Relaxed surfaces of N3Zr6S6In2 (R-3)

Miller indices refer to the conventional cell with roughly a = 6.0 Å, c = 31.1 Å. A slab's termination, or an adsorbate's site, needn't be the most stable one. Unless it was free, the lattice is the bulk crystal's, which may come from another functional.

A (0001) slab (2 In, 3 N, 6 S and 6 Zr atoms), relaxed in RPBE:
17
Lattice="5.956 0 0 -2.978 5.158 0 0 0 24.8875" pbc="T T F"
In 0 0 7.492
S 3.966 0 9.538
S 0.995 1.724 9.538
S -1.983 3.434 9.538
Zr -0.987 1.712 11.197
Zr 1.989 3.447 11.197
Zr -1.001 5.157 11.197
N 0 0 12.437
N 0 3.439 12.444
N 2.978 1.719 12.45
Zr 3.965 0.007 13.69
Zr 1.001 1.721 13.69
Zr 3.967 3.431 13.69
S -0.988 1.719 15.349
S 1.983 3.443 15.349
S -0.995 5.154 15.349
In 2.978 1.719 17.396

A (0001) slab with H added as an adsorbate (1 H, 6 In, 9 N, 18 S and 18 Zr atoms), relaxed in RPBE with the first 30 atoms held:
52
Lattice="0 10.316 0 -8.9339 5.158 0 0 0 24.8875" pbc="T T F"
In 0 0 6.242
In -2.978 5.158 6.242
In -5.956 10.316 6.242
S -1.983 3.434 8.288
S -4.968 5.158 8.288
S -7.939 6.882 8.288
S -1.983 6.882 8.288
S -4.961 8.592 8.288
S -7.946 10.316 8.288
S -1.99 10.316 8.288
S -4.961 12.04 8.288
S -7.939 13.75 8.288
Zr -0.987 1.712 9.947
Zr -3.967 3.447 9.947
Zr -6.957 5.157 9.947
Zr -1.001 5.157 9.947
Zr -3.965 6.87 9.947
Zr -6.945 8.605 9.947
Zr -0.989 8.605 9.947
Zr -3.979 10.315 9.947
Zr -6.943 12.028 9.947
N 0 0 11.187
N -2.978 1.719 11.2
N -5.956 3.439 11.194
N 0 3.439 11.194
N -2.978 5.158 11.187
N -5.956 6.877 11.2
N 0 6.877 11.2
N -2.978 8.597 11.194
N -5.956 10.316 11.187
Zr -1.973 3.438 12.426
Zr -4.971 5.17 12.414
Zr -7.959 6.832 12.417
Zr -1.98 6.87 12.439
Zr -4.913 8.588 12.417
Zr -1.994 10.33 12.432
Zr -7.974 10.37 12.423
Zr -4.969 12.026 12.426
Zr -7.936 13.746 12.439
S -6.949 8.598 14.025
S -0.983 1.724 14.098
S -3.964 3.427 14.123
S -6.955 5.159 14.104
S -0.992 5.154 14.112
S -3.968 6.883 14.104
S -0.999 8.608 14.095
S -3.98 10.311 14.098
S -6.946 12.033 14.112
H -6.953 8.578 15.383
In -4.997 5.212 16.142
In -0.033 6.939 16.134
In -2.897 11.894 16.155

A (0001) slab with H added as an adsorbate (1 H, 6 In, 9 N, 18 S and 18 Zr atoms), relaxed in RPBE with the first 30 atoms held:
52
Lattice="0 10.316 0 -8.9339 5.158 0 0 0 24.8875" pbc="T T F"
In 0 0 6.242
In -2.978 5.158 6.242
In -5.956 10.316 6.242
S -1.983 3.434 8.288
S -4.968 5.158 8.288
S -7.939 6.882 8.288
S -1.983 6.882 8.288
S -4.961 8.592 8.288
S -7.946 10.316 8.288
S -1.99 10.316 8.288
S -4.961 12.04 8.288
S -7.939 13.75 8.288
Zr -0.987 1.712 9.947
Zr -3.967 3.447 9.947
Zr -6.957 5.157 9.947
Zr -1.001 5.157 9.947
Zr -3.965 6.87 9.947
Zr -6.945 8.605 9.947
Zr -0.989 8.605 9.947
Zr -3.979 10.315 9.947
Zr -6.943 12.028 9.947
N 0 0 11.187
N -2.978 1.719 11.2
N -5.956 3.439 11.194
N 0 3.439 11.194
N -2.978 5.158 11.187
N -5.956 6.877 11.2
N 0 6.877 11.2
N -2.978 8.597 11.194
N -5.956 10.316 11.187
Zr -1.96 3.41 12.413
Zr -4.986 5.193 12.425
Zr -7.933 6.866 12.441
Zr -1.989 6.871 12.427
Zr -4.959 8.587 12.438
Zr -7.951 10.32 12.428
Zr -1.992 10.324 12.416
Zr -4.97 12.004 12.39
Zr -7.931 13.754 12.427
S -0.985 1.722 14.094
S -1.007 5.144 14.09
S -6.949 5.152 14.106
S -3.966 6.89 14.102
S -6.952 8.604 14.097
S -0.987 8.588 14.123
S -3.979 10.332 14.095
S -6.939 12.038 14.103
S -3.908 3.586 14.278
H -4.848 12.928 14.545
In -5.961 6.892 16.139
In -2.036 10.426 16.152
In -8.888 11.871 16.168

A (0001) slab (6 In, 9 N, 18 S and 18 Zr atoms), relaxed in RPBE with the first 30 atoms held:
51
Lattice="0 10.316 0 -8.9339 5.158 0 0 0 24.8875" pbc="T T F"
In 0 0 6.242
In -2.978 5.158 6.242
In -5.956 10.316 6.242
S -1.983 3.434 8.288
S -4.968 5.158 8.288
S -7.939 6.882 8.288
S -1.983 6.882 8.288
S -4.961 8.592 8.288
S -7.946 10.316 8.288
S -1.99 10.316 8.288
S -4.961 12.04 8.288
S -7.939 13.75 8.288
Zr -0.987 1.712 9.947
Zr -3.967 3.447 9.947
Zr -6.957 5.157 9.947
Zr -1.001 5.157 9.947
Zr -3.965 6.87 9.947
Zr -6.945 8.605 9.947
Zr -0.989 8.605 9.947
Zr -3.979 10.315 9.947
Zr -6.943 12.028 9.947
N 0 0 11.187
N -2.978 1.719 11.2
N -5.956 3.439 11.194
N 0 3.439 11.194
N -2.978 5.158 11.187
N -5.956 6.877 11.2
N 0 6.877 11.2
N -2.978 8.597 11.194
N -5.956 10.316 11.187
Zr -1.983 3.437 12.437
Zr -4.968 5.165 12.423
Zr -7.922 6.899 12.449
Zr -1.976 6.877 12.442
Zr -4.991 8.591 12.449
Zr -1.988 10.32 12.435
Zr -4.963 12.033 12.437
Zr -7.945 13.745 12.442
Zr -7.933 10.301 12.453
S -0.987 1.723 14.091
S -3.97 3.437 14.127
S -6.957 5.158 14.093
S -0.997 5.151 14.102
S -3.967 6.884 14.093
S -6.948 8.596 14.092
S -0.995 8.601 14.103
S -3.977 10.313 14.091
S -6.94 12.035 14.102
In -8.919 12.009 16.142
In -5.059 5.321 16.159
In -2.887 11.878 16.16
